Relaxed surfaces of SrHf15O31 (P1)

Miller indices refer to the conventional cell with roughly a = 6.8 Å, b = 7.9 Å, c = 10.3 Å, alpha = 90.0°, beta = 90.1°, gamma = 92.0°. A slab's termination, or an adsorbate's site, needn't be the most stable one. Unless it was free, the lattice is the bulk crystal's, which may come from another functional.

A (01-1) slab (30 Hf, 62 O and 2 Sr atoms), relaxed in r2SCAN with the first 47 atoms held:
94
Lattice="6.8508 0 0 0.3026 13.0561 0 0 0 27.3229" pbc="T T F"
O 3.977 9.701 10.833
O 0.427 3.292 10.854
O 3.179 2.62 11.102
O 6.865 9.087 11.189
O 2.336 12.184 11.19
O 5.598 5.733 11.351
Hf 5.338 3.537 11.709
Hf 2.037 10.033 11.748
O 5.272 1.591 11.831
Hf 3.526 0.583 11.984
Hf 0.282 7.108 11.968
O 2.196 7.997 12.011
O 5.037 11.972 12.009
Sr 0.006 0.006 12.112
Hf 3.524 6.407 12.071
O 1.595 5.551 12.197
Hf 1.779 3.493 12.396
Hf 5.338 10.072 12.386
O 5.078 7.797 12.697
O 1.723 1.408 12.845
O 3.802 4.444 12.886
O 0.525 10.789 12.995
O 6.674 3.714 13.3
O 3.384 10.17 13.312
O 3.797 0.758 14.011
O 0.383 7.429 14.134
O 3.358 6.629 14.296
O 6.659 0.158 14.532
O 2.04 3.315 14.575
O 5.586 9.763 14.555
Hf 5.239 7.604 14.682
Hf 1.791 1.051 14.882
O 2.242 12.06 15.032
Hf 0.296 11.168 15.128
Hf 3.591 4.617 15.16
O 5.525 5.654 15.205
O 4.927 3.1 15.296
Hf 6.882 4.032 15.303
Hf 3.584 10.564 15.334
Hf 5.106 1.073 15.542
Hf 1.977 7.556 15.469
O 1.548 9.539 15.492
O 1.517 5.451 15.879
O 5.12 11.918 15.888
O 3.865 8.512 15.982
O 0.292 2.072 16.113
O 3.117 1.269 16.426
O 3.921 5.819 7.669
O 5.017 1.395 7.879
O 0.122 5.007 8.135
O 3.504 11.466 8.082
O 2.151 8.175 8.217
Hf 2.158 6.021 8.533
O 5.772 10.384 8.483
Hf 5.311 12.542 8.542
O 1.631 1.433 8.645
O 2.253 3.875 8.686
O 5.208 7.976 8.81
Hf 0.352 3.114 8.895
Hf 3.786 9.497 8.873
Hf 3.556 2.362 9.077
Hf 5.323 5.927 9.104
Hf 0.279 8.89 9.14
Hf 2.111 12.434 9.275
O 5.144 3.67 9.497
O 6.99 12.654 9.48
O 1.755 10.291 9.572
O 3.705 0.348 9.781
O 0.5 6.922 9.782
O 3.365 6.11 10.092
O 3.71 4.899 17.079
O 0.519 11.496 17.127
O 3.206 10.736 17.304
O 6.545 4.214 17.366
O 1.906 7.458 17.522
O 5.36 0.853 17.598
Hf 6.789 2.302 18.173
Hf 1.758 5.238 18.234
Hf 3.549 8.834 18.171
Hf 5.526 11.761 18.234
O 4.85 7.237 18.344
Hf 3.306 1.596 18.4
O 1.872 3.179 18.471
O 1.317 0.781 18.604
Hf 5.006 5.238 18.65
O 5.257 9.818 18.601
Hf 1.856 11.702 18.686
O 4.944 2.919 19.025
O 3.821 12.699 19.066
O 6.975 5.787 19.32
Sr 6.982 8.263 19.274
O 2.209 9.71 19.399
O 3.208 5.426 19.543
O 6.919 11.794 19.601

A (01-1) slab (30 Hf, 62 O and 2 Sr atoms), relaxed in r2SCAN with the first 69 atoms held:
94
Lattice="6.8508 0 0 0.3026 13.0561 0 0 0 27.3229" pbc="T T F"
O 3.921 5.819 6.419
O 5.017 1.395 6.629
O 3.504 11.466 6.832
O 0.122 5.007 6.885
O 2.151 8.175 6.967
O 5.772 10.384 7.233
Hf 2.158 6.021 7.283
Hf 5.311 12.542 7.292
O 1.631 1.433 7.395
O 2.253 3.875 7.436
Hf 0.352 3.114 7.645
O 5.208 7.976 7.56
Hf 3.786 9.497 7.623
Hf 3.556 2.362 7.827
Hf 5.323 5.927 7.854
Hf 0.279 8.89 7.89
Hf 2.111 12.434 8.025
O 5.144 3.67 8.247
O 6.99 12.654 8.23
O 1.755 10.291 8.322
O 3.705 0.348 8.531
O 0.5 6.922 8.532
O 3.365 6.11 8.842
O 0.427 3.292 9.604
O 3.977 9.701 9.583
O 3.179 2.62 9.852
O 6.865 9.087 9.939
O 2.336 12.184 9.94
O 5.598 5.733 10.101
Hf 5.338 3.537 10.459
Hf 2.037 10.033 10.498
O 5.272 1.591 10.581
Hf 3.526 0.583 10.734
Hf 0.282 7.108 10.718
Hf 3.524 6.407 10.821
O 2.196 7.997 10.761
O 5.037 11.972 10.759
Sr 0.006 0.006 10.862
O 1.595 5.551 10.947
Hf 1.779 3.493 11.146
Hf 5.338 10.072 11.136
O 5.078 7.797 11.447
O 1.723 1.408 11.595
O 3.802 4.444 11.636
O 0.525 10.789 11.745
O 6.674 3.714 12.05
O 3.384 10.17 12.062
O 3.797 0.758 12.761
O 0.383 7.429 12.884
O 3.358 6.629 13.046
O 6.659 0.158 13.282
O 2.04 3.315 13.325
O 5.586 9.763 13.305
Hf 5.239 7.604 13.432
Hf 1.791 1.051 13.632
O 2.242 12.06 13.782
Hf 3.591 4.617 13.91
Hf 0.296 11.168 13.878
O 4.927 3.1 14.046
O 5.525 5.654 13.955
Hf 6.882 4.032 14.053
Hf 3.584 10.564 14.084
Hf 1.977 7.556 14.219
O 1.548 9.539 14.242
Hf 5.106 1.073 14.292
O 1.517 5.451 14.629
O 5.12 11.918 14.638
O 3.865 8.512 14.732
O 0.292 2.072 14.863
O 3.103 1.354 15.18
O 3.707 4.9 15.83
O 0.516 11.498 15.877
O 6.544 4.217 16.116
O 3.202 10.739 16.052
O 5.351 0.857 16.345
O 1.904 7.462 16.272
Hf 6.785 2.306 16.923
Hf 3.546 8.839 16.921
Hf 1.756 5.243 16.987
Hf 5.523 11.767 16.985
O 4.847 7.243 17.093
Hf 3.299 1.612 17.155
O 1.86 3.187 17.243
O 1.313 0.785 17.348
Hf 5.004 5.244 17.399
O 5.252 9.825 17.354
Hf 1.854 11.708 17.436
O 4.942 2.926 17.779
O 3.815 12.706 17.809
Sr 6.979 8.27 18.021
O 6.973 5.796 18.069
O 2.205 9.715 18.149
O 3.208 5.433 18.295
O 6.916 11.804 18.351

A (01-1) slab with F added as an adsorbate (1 F, 30 Hf, 62 O and 2 Sr atoms, net moment 1 μB), relaxed in r2SCAN with the first 69 atoms held:
95
Lattice="6.8508 0 0 0.3026 13.0561 0 0 0 27.3229" pbc="T T F"
O 3.208 5.426 6.529
O 6.919 11.794 6.471
O 2.209 9.71 6.674
O 6.975 5.787 6.753
Sr 6.982 8.263 6.799
O 4.944 2.919 7.048
O 3.821 12.699 7.007
Hf 5.006 5.238 7.423
Hf 1.856 11.702 7.386
O 1.317 0.781 7.469
O 5.257 9.818 7.471
O 1.872 3.179 7.602
Hf 3.306 1.596 7.673
O 4.85 7.237 7.729
Hf 1.758 5.238 7.839
Hf 5.526 11.761 7.839
Hf 6.789 2.302 7.9
Hf 3.549 8.834 7.902
O 5.36 0.853 8.475
O 1.906 7.458 8.551
O 6.545 4.214 8.707
O 3.206 10.736 8.769
O 0.519 11.496 8.946
O 3.71 4.899 8.994
O 3.117 1.269 9.647
O 0.292 2.072 9.96
O 3.865 8.512 10.091
O 1.517 5.451 10.194
O 5.12 11.918 10.185
Hf 5.106 1.073 10.531
Hf 1.977 7.556 10.604
O 1.548 9.539 10.581
Hf 3.584 10.564 10.739
O 4.927 3.1 10.776
Hf 6.882 4.032 10.77
Hf 3.591 4.617 10.913
O 5.525 5.654 10.868
Hf 0.296 11.168 10.945
O 2.242 12.06 11.041
Hf 1.791 1.051 11.191
Hf 5.239 7.604 11.391
O 6.659 0.158 11.541
O 2.04 3.315 11.498
O 5.586 9.763 11.518
O 3.358 6.629 11.777
O 0.383 7.429 11.939
O 3.797 0.758 12.062
O 6.674 3.714 12.773
O 3.384 10.17 12.761
O 0.525 10.789 13.078
O 1.723 1.408 13.228
O 3.802 4.444 13.187
O 5.078 7.797 13.376
Hf 1.779 3.493 13.677
Hf 5.338 10.072 13.687
O 1.595 5.551 13.876
Sr 0.006 0.006 13.961
Hf 3.524 6.407 14.002
Hf 3.526 0.583 14.089
Hf 0.282 7.108 14.105
O 2.196 7.997 14.062
O 5.037 11.972 14.064
O 5.272 1.591 14.242
Hf 2.037 10.033 14.325
Hf 5.338 3.537 14.364
O 5.598 5.733 14.722
O 6.865 9.087 14.884
O 2.336 12.184 14.883
O 3.179 2.62 14.971
O 0.443 3.206 15.294
O 4.014 9.663 15.301
O 3.33 6.108 15.955
O 0.499 6.891 16.247
O 3.749 0.364 16.38
O 5.053 3.813 16.449
O 1.789 10.228 16.472
O 7.059 12.567 16.573
Hf 2.183 12.451 16.84
Hf 5.342 5.902 16.935
Hf 3.588 2.383 16.979
Hf 0.3 8.87 16.957
Hf 3.788 9.471 17.244
Hf 0.216 2.981 17.261
O 5.22 7.928 17.323
O 1.662 1.416 17.431
O 2.262 3.849 17.504
Hf 2.093 5.944 17.51
O 5.798 10.336 17.507
Hf 5.473 12.458 17.678
O 5.412 1.734 17.837
O 6.925 4.965 17.912
O 2.118 8.115 17.878
O 3.545 11.408 17.977
O 3.896 5.802 18.396
F 6.033 12.509 19.506

A (01-1) slab with F added as an adsorbate (1 F, 30 Hf, 62 O and 2 Sr atoms, net moment 1 μB), relaxed in r2SCAN with the first 69 atoms held:
95
Lattice="6.8508 0 0 0.3026 13.0561 0 0 0 27.3229" pbc="T T F"
O 3.208 5.426 6.529
O 6.919 11.794 6.471
O 2.209 9.71 6.674
O 6.975 5.787 6.753
Sr 6.982 8.263 6.799
O 4.944 2.919 7.048
O 3.821 12.699 7.007
Hf 5.006 5.238 7.423
Hf 1.856 11.702 7.386
O 1.317 0.781 7.469
O 5.257 9.818 7.471
O 1.872 3.179 7.602
Hf 3.306 1.596 7.673
O 4.85 7.237 7.729
Hf 1.758 5.238 7.839
Hf 5.526 11.761 7.839
Hf 6.789 2.302 7.9
Hf 3.549 8.834 7.902
O 5.36 0.853 8.475
O 1.906 7.458 8.551
O 6.545 4.214 8.707
O 3.206 10.736 8.769
O 0.519 11.496 8.946
O 3.71 4.899 8.994
O 3.117 1.269 9.647
O 0.292 2.072 9.96
O 3.865 8.512 10.091
O 1.517 5.451 10.194
O 5.12 11.918 10.185
Hf 5.106 1.073 10.531
Hf 1.977 7.556 10.604
O 1.548 9.539 10.581
Hf 3.584 10.564 10.739
O 4.927 3.1 10.776
Hf 6.882 4.032 10.77
Hf 3.591 4.617 10.913
O 5.525 5.654 10.868
Hf 0.296 11.168 10.945
O 2.242 12.06 11.041
Hf 1.791 1.051 11.191
Hf 5.239 7.604 11.391
O 6.659 0.158 11.541
O 2.04 3.315 11.498
O 5.586 9.763 11.518
O 3.358 6.629 11.777
O 0.383 7.429 11.939
O 3.797 0.758 12.062
O 6.674 3.714 12.773
O 3.384 10.17 12.761
O 0.525 10.789 13.078
O 1.723 1.408 13.228
O 3.802 4.444 13.187
O 5.078 7.797 13.376
Hf 1.779 3.493 13.677
Hf 5.338 10.072 13.687
O 1.595 5.551 13.876
Sr 0.006 0.006 13.961
Hf 3.524 6.407 14.002
Hf 3.526 0.583 14.089
Hf 0.282 7.108 14.105
O 2.196 7.997 14.062
O 5.037 11.972 14.064
O 5.272 1.591 14.242
Hf 2.037 10.033 14.325
Hf 5.338 3.537 14.364
O 5.598 5.733 14.722
O 6.865 9.087 14.884
O 2.336 12.184 14.883
O 3.179 2.62 14.971
O 0.445 3.225 15.285
O 4.019 9.663 15.301
O 3.336 6.078 15.952
O 0.514 6.883 16.241
O 6.95 12.534 16.239
O 3.745 0.345 16.381
O 5.075 3.756 16.478
O 1.792 10.23 16.487
Hf 2.091 12.429 16.901
Hf 3.581 2.342 16.97
Hf 5.329 5.901 16.956
Hf 0.316 8.855 16.962
Hf 0.229 2.992 17.247
Hf 3.808 9.499 17.245
O 5.231 7.929 17.311
O 1.623 1.404 17.355
O 2.245 3.812 17.494
Hf 2.108 5.936 17.516
O 5.825 10.331 17.535
Hf 5.612 12.481 17.559
O 5.426 1.626 17.892
O 6.93 4.966 17.921
O 2.126 8.105 17.878
O 3.607 11.438 17.953
O 3.899 5.785 18.393
F 0.576 12.324 18.655

A (01-1) slab with F added as an adsorbate (1 F, 30 Hf, 62 O and 2 Sr atoms, net moment 1 μB), relaxed in r2SCAN with the first 69 atoms held:
95
Lattice="6.8508 0 0 0.3026 13.0561 0 0 0 27.3229" pbc="T T F"
O 3.208 5.426 6.529
O 6.919 11.794 6.471
O 2.209 9.71 6.674
O 6.975 5.787 6.753
Sr 6.982 8.263 6.799
O 4.944 2.919 7.048
O 3.821 12.699 7.007
Hf 5.006 5.238 7.423
Hf 1.856 11.702 7.386
O 1.317 0.781 7.469
O 5.257 9.818 7.471
O 1.872 3.179 7.602
Hf 3.306 1.596 7.673
O 4.85 7.237 7.729
Hf 1.758 5.238 7.839
Hf 5.526 11.761 7.839
Hf 6.789 2.302 7.9
Hf 3.549 8.834 7.902
O 5.36 0.853 8.475
O 1.906 7.458 8.551
O 6.545 4.214 8.707
O 3.206 10.736 8.769
O 0.519 11.496 8.946
O 3.71 4.899 8.994
O 3.117 1.269 9.647
O 0.292 2.072 9.96
O 3.865 8.512 10.091
O 1.517 5.451 10.194
O 5.12 11.918 10.185
Hf 5.106 1.073 10.531
Hf 1.977 7.556 10.604
O 1.548 9.539 10.581
Hf 3.584 10.564 10.739
O 4.927 3.1 10.776
Hf 6.882 4.032 10.77
Hf 3.591 4.617 10.913
O 5.525 5.654 10.868
Hf 0.296 11.168 10.945
O 2.242 12.06 11.041
Hf 1.791 1.051 11.191
Hf 5.239 7.604 11.391
O 6.659 0.158 11.541
O 2.04 3.315 11.498
O 5.586 9.763 11.518
O 3.358 6.629 11.777
O 0.383 7.429 11.939
O 3.797 0.758 12.062
O 6.674 3.714 12.773
O 3.384 10.17 12.761
O 0.525 10.789 13.078
O 1.723 1.408 13.228
O 3.802 4.444 13.187
O 5.078 7.797 13.376
Hf 1.779 3.493 13.677
Hf 5.338 10.072 13.687
O 1.595 5.551 13.876
Sr 0.006 0.006 13.961
Hf 3.524 6.407 14.002
Hf 3.526 0.583 14.089
Hf 0.282 7.108 14.105
O 2.196 7.997 14.062
O 5.037 11.972 14.064
O 5.272 1.591 14.242
Hf 2.037 10.033 14.325
Hf 5.338 3.537 14.364
O 5.598 5.733 14.722
O 6.865 9.087 14.884
O 2.336 12.184 14.883
O 3.179 2.62 14.971
O 0.47 3.216 15.296
O 3.975 9.754 15.273
O 3.35 5.945 15.931
O 3.729 0.347 16.285
O 0.543 6.895 16.275
O 5.132 3.681 16.522
O 1.759 10.279 16.54
O 7.007 12.649 16.545
Hf 2.128 12.415 16.819
Hf 5.357 5.93 16.932
Hf 3.568 2.367 17.004
O 5.17 7.953 17.024
Hf 0.302 8.847 17.133
Hf 0.308 3.039 17.25
Hf 3.82 9.5 17.21
O 1.662 1.392 17.454
O 2.261 3.821 17.5
Hf 2.133 6.001 17.506
Hf 5.349 12.534 17.521
O 5.774 10.422 17.552
O 2.398 8.077 17.695
O 0.115 4.963 17.899
O 3.528 11.514 18.022
O 5.186 1.479 18.083
O 3.952 5.815 18.383
F 6.992 8.228 18.978

A (01-1) slab (30 Hf, 62 O and 2 Sr atoms), relaxed in r2SCAN with the first 69 atoms held:
94
Lattice="6.8508 0 0 0.3026 13.0561 0 0 0 27.3229" pbc="T T F"
O 3.208 5.426 6.529
O 6.919 11.794 6.471
O 2.209 9.71 6.674
O 6.975 5.787 6.753
Sr 6.982 8.263 6.799
O 4.944 2.919 7.048
O 3.821 12.699 7.007
Hf 5.006 5.238 7.423
Hf 1.856 11.702 7.386
O 1.317 0.781 7.469
O 5.257 9.818 7.471
O 1.872 3.179 7.602
Hf 3.306 1.596 7.673
O 4.85 7.237 7.729
Hf 1.758 5.238 7.839
Hf 5.526 11.761 7.839
Hf 6.789 2.302 7.9
Hf 3.549 8.834 7.902
O 5.36 0.853 8.475
O 1.906 7.458 8.551
O 6.545 4.214 8.707
O 3.206 10.736 8.769
O 0.519 11.496 8.946
O 3.71 4.899 8.994
O 3.117 1.269 9.647
O 0.292 2.072 9.96
O 3.865 8.512 10.091
O 1.517 5.451 10.194
O 5.12 11.918 10.185
Hf 5.106 1.073 10.531
Hf 1.977 7.556 10.604
O 1.548 9.539 10.581
Hf 3.584 10.564 10.739
O 4.927 3.1 10.776
Hf 6.882 4.032 10.77
Hf 3.591 4.617 10.913
O 5.525 5.654 10.868
Hf 0.296 11.168 10.945
O 2.242 12.06 11.041
Hf 1.791 1.051 11.191
Hf 5.239 7.604 11.391
O 6.659 0.158 11.541
O 2.04 3.315 11.498
O 5.586 9.763 11.518
O 3.358 6.629 11.777
O 0.383 7.429 11.939
O 3.797 0.758 12.062
O 6.674 3.714 12.773
O 3.384 10.17 12.761
O 0.525 10.789 13.078
O 1.723 1.408 13.228
O 3.802 4.444 13.187
O 5.078 7.797 13.376
Hf 1.779 3.493 13.677
Hf 5.338 10.072 13.687
O 1.595 5.551 13.876
Sr 0.006 0.006 13.961
Hf 3.524 6.407 14.002
Hf 3.526 0.583 14.089
Hf 0.282 7.108 14.105
O 2.196 7.997 14.062
O 5.037 11.972 14.064
O 5.272 1.591 14.242
Hf 2.037 10.033 14.325
Hf 5.338 3.537 14.364
O 5.598 5.733 14.722
O 6.865 9.087 14.884
O 2.336 12.184 14.883
O 3.179 2.62 14.971
O 0.454 3.218 15.323
O 4.008 9.702 15.36
O 3.35 6.093 15.978
O 3.718 0.347 16.307
O 0.498 6.913 16.288
O 1.759 10.285 16.518
O 5.105 3.705 16.552
O 7.006 12.618 16.554
Hf 2.131 12.423 16.809
Hf 3.545 2.379 16.982
Hf 5.316 5.92 16.98
Hf 0.285 8.884 16.953
Hf 0.282 3.045 17.254
O 5.224 7.972 17.321
Hf 3.793 9.491 17.279
O 1.645 1.391 17.461
O 2.225 3.834 17.462
Hf 2.138 5.985 17.539
Hf 5.355 12.548 17.521
O 5.8 10.398 17.639
O 6.94 4.98 17.949
O 2.128 8.157 17.884
O 3.529 11.481 18.018
O 5.196 1.474 18.076
O 3.902 5.81 18.403

A (01-1) slab with F added as an adsorbate (1 F, 30 Hf, 62 O and 2 Sr atoms, net moment 1 μB), relaxed in HSE06+D4 with the first 69 atoms held:
95
Lattice="6.8508 0 0 0.3026 13.0561 0 0 0 27.3229" pbc="T T F"
O 3.208 5.426 6.529
O 6.919 11.794 6.471
O 2.209 9.71 6.674
O 6.975 5.787 6.753
Sr 6.982 8.263 6.799
O 4.944 2.919 7.048
O 3.821 12.699 7.007
Hf 5.006 5.238 7.423
Hf 1.856 11.702 7.386
O 1.317 0.781 7.469
O 5.257 9.818 7.471
O 1.872 3.179 7.602
Hf 3.306 1.596 7.673
O 4.85 7.237 7.729
Hf 1.758 5.238 7.839
Hf 5.526 11.761 7.839
Hf 6.789 2.302 7.9
Hf 3.549 8.834 7.902
O 5.36 0.853 8.475
O 1.906 7.458 8.551
O 6.545 4.214 8.707
O 3.206 10.736 8.769
O 0.519 11.496 8.946
O 3.71 4.899 8.994
O 3.117 1.269 9.647
O 0.292 2.072 9.96
O 3.865 8.512 10.091
O 1.517 5.451 10.194
O 5.12 11.918 10.185
Hf 5.106 1.073 10.531
Hf 1.977 7.556 10.604
O 1.548 9.539 10.581
Hf 3.584 10.564 10.739
O 4.927 3.1 10.776
Hf 6.882 4.032 10.77
Hf 3.591 4.617 10.913
O 5.525 5.654 10.868
Hf 0.296 11.168 10.945
O 2.242 12.06 11.041
Hf 1.791 1.051 11.191
Hf 5.239 7.604 11.391
O 6.659 0.158 11.541
O 2.04 3.315 11.498
O 5.586 9.763 11.518
O 3.358 6.629 11.777
O 0.383 7.429 11.939
O 3.797 0.758 12.062
O 6.674 3.714 12.773
O 3.384 10.17 12.761
O 0.525 10.789 13.078
O 1.723 1.408 13.228
O 3.802 4.444 13.187
O 5.078 7.797 13.376
Hf 1.779 3.493 13.677
Hf 5.338 10.072 13.687
O 1.595 5.551 13.876
Sr 0.006 0.006 13.961
Hf 3.524 6.407 14.002
Hf 3.526 0.583 14.089
Hf 0.282 7.108 14.105
O 2.196 7.997 14.062
O 5.037 11.972 14.064
O 5.272 1.591 14.242
Hf 2.037 10.033 14.325
Hf 5.338 3.537 14.364
O 5.598 5.733 14.722
O 6.865 9.087 14.884
O 2.336 12.184 14.883
O 3.179 2.62 14.971
O 0.436 3.227 15.316
O 4.01 9.654 15.317
O 3.343 6.119 15.978
O 0.468 6.884 16.248
O 3.744 0.368 16.401
O 5.038 3.843 16.459
O 1.785 10.216 16.489
O 7.065 12.554 16.602
Hf 2.184 12.449 16.828
Hf 5.386 5.908 16.85
Hf 0.278 8.889 16.944
Hf 3.585 2.396 16.963
Hf 3.776 9.462 17.237
Hf 0.218 2.966 17.256
O 5.199 7.894 17.348
O 1.666 1.441 17.406
O 2.304 3.89 17.542
Hf 2.024 5.958 17.458
O 5.781 10.319 17.501
Hf 5.459 12.456 17.664
O 5.419 1.75 17.808
O 6.934 4.975 17.878
O 2.092 8.074 17.867
O 3.543 11.398 17.957
O 3.887 5.805 18.457
F 5.967 12.532 19.509

A (01-1) slab (30 Hf, 62 O and 2 Sr atoms), relaxed in HSE06+D4 with the first 69 atoms held:
94
Lattice="6.8508 0 0 0.3026 13.0561 0 0 0 27.3229" pbc="T T F"
O 3.208 5.426 6.529
O 6.919 11.794 6.471
O 2.209 9.71 6.674
O 6.975 5.787 6.753
Sr 6.982 8.263 6.799
O 4.944 2.919 7.048
O 3.821 12.699 7.007
Hf 5.006 5.238 7.423
Hf 1.856 11.702 7.386
O 1.317 0.781 7.469
O 5.257 9.818 7.471
O 1.872 3.179 7.602
Hf 3.306 1.596 7.673
O 4.85 7.237 7.729
Hf 1.758 5.238 7.839
Hf 5.526 11.761 7.839
Hf 6.789 2.302 7.9
Hf 3.549 8.834 7.902
O 5.36 0.853 8.475
O 1.906 7.458 8.551
O 6.545 4.214 8.707
O 3.206 10.736 8.769
O 0.519 11.496 8.946
O 3.71 4.899 8.994
O 3.117 1.269 9.647
O 0.292 2.072 9.96
O 3.865 8.512 10.091
O 1.517 5.451 10.194
O 5.12 11.918 10.185
Hf 5.106 1.073 10.531
Hf 1.977 7.556 10.604
O 1.548 9.539 10.581
Hf 3.584 10.564 10.739
O 4.927 3.1 10.776
Hf 6.882 4.032 10.77
Hf 3.591 4.617 10.913
O 5.525 5.654 10.868
Hf 0.296 11.168 10.945
O 2.242 12.06 11.041
Hf 1.791 1.051 11.191
Hf 5.239 7.604 11.391
O 6.659 0.158 11.541
O 2.04 3.315 11.498
O 5.586 9.763 11.518
O 3.358 6.629 11.777
O 0.383 7.429 11.939
O 3.797 0.758 12.062
O 6.674 3.714 12.773
O 3.384 10.17 12.761
O 0.525 10.789 13.078
O 1.723 1.408 13.228
O 3.802 4.444 13.187
O 5.078 7.797 13.376
Hf 1.779 3.493 13.677
Hf 5.338 10.072 13.687
O 1.595 5.551 13.876
Sr 0.006 0.006 13.961
Hf 3.524 6.407 14.002
Hf 3.526 0.583 14.089
Hf 0.282 7.108 14.105
O 2.196 7.997 14.062
O 5.037 11.972 14.064
O 5.272 1.591 14.242
Hf 2.037 10.033 14.325
Hf 5.338 3.537 14.364
O 5.598 5.733 14.722
O 6.865 9.087 14.884
O 2.336 12.184 14.883
O 3.179 2.62 14.971
O 0.457 3.237 15.306
O 4 9.703 15.351
O 3.362 6.104 15.973
O 3.698 0.349 16.292
O 0.496 6.924 16.278
O 1.75 10.288 16.504
O 5.129 3.68 16.563
O 6.999 12.639 16.578
Hf 2.117 12.428 16.8
Hf 0.275 8.89 16.941
Hf 3.548 2.364 16.989
Hf 5.315 5.924 16.969
Hf 0.328 3.083 17.229
O 5.223 7.971 17.3
Hf 3.785 9.488 17.263
O 1.641 1.414 17.449
O 2.239 3.856 17.429
Hf 2.142 6.004 17.525
Hf 5.323 12.536 17.51
O 5.782 10.389 17.625
O 6.961 5.005 17.931
O 2.123 8.164 17.868
O 3.512 11.474 17.996
O 5.071 1.413 18.139
O 3.904 5.818 18.389

A (01-1) slab (30 Hf, 62 O and 2 Sr atoms), relaxed in r2SCAN with the first 40 atoms held:
94
Lattice="6.8508 0 0 0.3026 13.0561 0 0 0 27.3229" pbc="T T F"
O 5.598 5.733 11.351
Hf 5.338 3.537 11.709
Hf 2.037 10.033 11.748
O 5.272 1.591 11.831
Hf 3.526 0.583 11.984
Hf 0.282 7.108 11.968
O 2.196 7.997 12.011
O 5.037 11.972 12.009
Sr 0.006 0.006 12.112
Hf 3.524 6.407 12.071
O 1.595 5.551 12.197
Hf 1.779 3.493 12.396
Hf 5.338 10.072 12.386
O 5.078 7.797 12.697
O 1.723 1.408 12.845
O 3.802 4.444 12.886
O 0.525 10.789 12.995
O 6.674 3.714 13.3
O 3.384 10.17 13.312
O 3.797 0.758 14.011
O 0.383 7.429 14.134
O 3.358 6.629 14.296
O 6.659 0.158 14.532
O 2.04 3.315 14.575
O 5.586 9.763 14.555
Hf 5.239 7.604 14.682
Hf 1.791 1.051 14.882
O 2.242 12.06 15.032
Hf 0.296 11.168 15.128
Hf 3.591 4.617 15.16
O 5.525 5.654 15.205
O 4.927 3.1 15.296
Hf 6.882 4.032 15.303
Hf 3.584 10.564 15.334
Hf 5.106 1.073 15.542
Hf 1.977 7.556 15.469
O 1.548 9.539 15.492
O 1.517 5.451 15.879
O 5.12 11.918 15.888
O 3.865 8.512 15.982
O 3.913 5.807 7.669
O 5.264 1.469 8.009
O 6.944 4.976 8.122
O 3.556 11.491 8.073
O 2.153 8.156 8.183
O 5.824 10.403 8.411
Hf 2.145 5.975 8.53
O 1.655 1.372 8.619
O 2.226 3.822 8.556
Hf 5.395 12.543 8.57
O 5.24 7.972 8.736
Hf 0.281 3.032 8.812
Hf 3.811 9.491 8.792
Hf 3.555 2.381 9.049
Hf 5.327 5.916 9.086
Hf 0.304 8.884 9.085
Hf 2.169 12.415 9.302
O 5.117 3.706 9.51
O 1.787 10.292 9.552
O 7.036 12.597 9.562
O 3.742 0.352 9.766
O 0.511 6.91 9.78
O 3.352 6.079 10.097
O 0.455 3.219 10.749
O 4.017 9.692 10.715
O 3.164 2.647 11.005
O 6.858 9.114 11.101
O 2.406 12.163 11.255
O 0.296 2.049 16.062
O 3.107 1.354 16.431
O 3.71 4.895 17.081
O 0.516 11.487 17.129
O 3.208 10.736 17.304
O 6.552 4.201 17.357
O 1.908 7.456 17.523
O 5.359 0.852 17.592
Hf 6.792 2.295 18.155
Hf 1.763 5.236 18.235
Hf 3.549 8.833 18.171
Hf 5.524 11.759 18.235
O 4.848 7.234 18.345
Hf 3.305 1.606 18.402
O 1.864 3.178 18.486
O 1.316 0.778 18.583
Hf 5.007 5.234 18.649
O 5.255 9.818 18.609
Hf 1.855 11.701 18.684
O 4.955 2.919 19.022
O 3.819 12.703 19.059
O 6.976 5.785 19.312
Sr 6.982 8.261 19.269
O 2.206 9.709 19.397
O 3.213 5.42 19.546
O 6.919 11.801 19.601
